Relaxed point defects in In4Se3 (Pnnm)

Each is one defect in a periodic cell, named by the atoms that it adds and removes. Nearby atoms may have rearranged, and its site needn't be the most stable one. Unless it was free, the lattice is the bulk crystal's, which may come from another functional.

One interstitial H atom (HIn48Se36, charge +1), loosely relaxed in r2SCAN+rVV10:
85
Lattice="0 0 12.2961 12.3687 0 0 0 15.3017 0" pbc="T T T"
In 1.783 0.498 0.032
Se 4.288 1.492 0.007
Se 7.877 3.501 0
In 10.333 4.486 0.023
In 1.245 6.467 0.007
Se 4.221 6.461 0.02
Se 8.104 8.816 0.006
In 11.061 8.811 0.006
In 1.99 10.837 0.01
Se 4.464 11.781 0
Se 8.057 13.836 -0.001
In 10.598 14.776 0.007
In 7.472 1.121 2.049
In 6.526 4.786 2.044
In 4.365 8.208 1.977
Se 1.943 14.107 2.046
In 4.896 14.149 2.046
Se 10.417 1.152 2.057
In 4.233 3.197 2.081
Se 1.717 4.098 2.103
Se 10.5 6.201 2.067
In 7.955 7.162 2.064
Se 1.839 9.105 2.065
In 5.9 10.513 2.07
Se 10.67 11.165 2.055
In 8.201 12.089 2.052
In 1.787 0.442 4.108
Se 4.307 1.424 4.11
In 0.149 2.676 4.073
Se 7.9 3.484 4.109
In 10.359 4.45 4.106
In 1.837 5.874 4.099
Se 4.349 6.558 4.115
H 0.485 6.935 4.121
Se 8.116 8.826 4.102
In 11.131 8.758 4.114
In 2.005 10.854 4.109
Se 4.477 11.802 4.108
In 12.076 12.436 4.098
Se 8.047 13.837 4.106
In 10.59 14.773 4.108
In 7.479 1.11 6.143
In 4.237 3.19 6.148
Se 1.716 4.079 6.096
Se 10.49 6.193 6.143
In 7.947 7.158 6.142
Se 10.423 1.153 6.156
In 6.527 4.779 6.172
In 4.376 8.208 6.248
Se 1.847 9.102 6.154
In 5.891 10.526 6.159
Se 10.663 11.167 6.158
In 8.194 12.097 6.164
Se 1.941 14.113 6.174
In 4.891 14.154 6.19
In 1.783 0.497 8.194
Se 4.296 1.482 8.218
Se 7.879 3.494 8.219
In 10.336 4.476 8.199
In 1.254 6.465 8.205
Se 4.225 6.458 8.208
Se 8.103 8.815 8.191
In 11.059 8.805 8.205
In 1.982 10.829 8.207
Se 4.452 11.787 8.223
In 12.071 12.429 8.211
Se 8.067 13.848 8.215
In 10.616 14.785 8.211
In 0.167 2.762 8.271
Se 1.644 4.111 10.245
In 6.467 4.809 10.248
In 7.935 7.162 10.25
In 8.16 12.073 10.248
In 7.419 1.095 10.253
Se 10.454 1.191 10.261
In 4.144 3.252 10.259
Se 10.48 6.209 10.25
In 4.386 8.122 10.259
Se 1.854 9.079 10.26
In 5.869 10.472 10.255
Se 10.642 11.158 10.256
In 4.846 14.109 10.263
Se 1.916 14.151 10.261
In 0.123 2.726 12.153
In 12.078 12.436 12.281

One interstitial H atom (HIn48Se36, charge -1), loosely relaxed in r2SCAN+rVV10:
85
Lattice="0 0 12.2961 12.3687 0 0 0 15.3017 0" pbc="T T T"
In 10.358 4.384 0.287
Se 10.46 1.027 2.041
In 7.516 1.156 2.031
In 4.212 3.248 2.024
H 10.088 3.728 2.032
Se 1.717 4.103 2.011
In 6.543 4.795 2.01
Se 10.602 6.576 2.025
In 7.986 7.195 2.027
In 4.393 8.12 2.028
Se 1.857 9.079 2.029
In 5.869 10.47 2.025
Se 10.664 11.103 2.035
In 8.189 12.023 2.032
Se 1.952 14.104 2.025
In 4.904 14.148 2.021
In 10.354 4.417 3.782
In 1.772 0.486 4.06
Se 4.312 1.467 4.064
In 0.266 2.822 4.088
Se 7.854 3.527 4.117
In 1.303 6.434 4.054
Se 4.261 6.469 4.091
In 11.097 8.726 4.139
Se 8.081 8.837 4.104
In 1.984 10.826 4.076
Se 4.461 11.77 4.069
In 12.04 12.37 4.118
Se 8.044 13.781 4.078
In 10.593 14.713 4.099
In 7.485 1.149 6.094
Se 10.435 1.147 6.098
In 4.19 3.194 6.13
Se 1.707 4.106 6.122
Se 10.486 6.137 6.05
In 7.984 7.131 6.127
In 4.395 8.142 6.136
Se 1.865 9.09 6.145
In 5.873 10.486 6.118
Se 1.944 14.113 6.113
In 4.89 14.16 6.119
In 6.474 4.806 6.154
Se 10.632 11.132 6.177
In 8.166 12.073 6.155
In 1.753 0.464 8.169
Se 4.3 1.42 8.166
In 0.273 2.82 8.151
Se 7.911 3.476 8.172
In 10.377 4.466 8.179
In 1.284 6.466 8.16
Se 4.234 6.476 8.182
In 11.071 8.67 8.226
Se 8.119 8.788 8.182
In 1.978 10.86 8.178
Se 4.453 11.798 8.168
In 12.041 12.432 8.176
Se 8.048 13.863 8.172
In 10.605 14.802 8.17
In 7.478 1.126 10.226
Se 10.427 1.14 10.244
In 4.203 3.183 10.211
Se 1.724 4.099 10.192
In 6.49 4.782 10.198
In 7.978 7.12 10.232
In 4.402 8.142 10.224
Se 1.872 9.095 10.219
In 5.883 10.483 10.201
Se 10.628 11.177 10.202
In 8.157 12.1 10.211
Se 1.935 14.113 10.229
In 4.873 14.139 10.241
Se 10.482 6.123 10.307
In 0.283 2.831 12.207
Se 7.858 3.488 12.231
Se 8.079 8.835 12.239
In 11.08 8.751 12.219
In 1.774 0.488 12.284
Se 4.318 1.462 12.283
In 1.297 6.432 12.255
Se 4.263 6.469 12.268
In 1.989 10.833 12.274
Se 4.468 11.766 12.27
In 12.051 12.393 12.268
Se 8.042 13.801 12.293
In 10.592 14.732 12.263
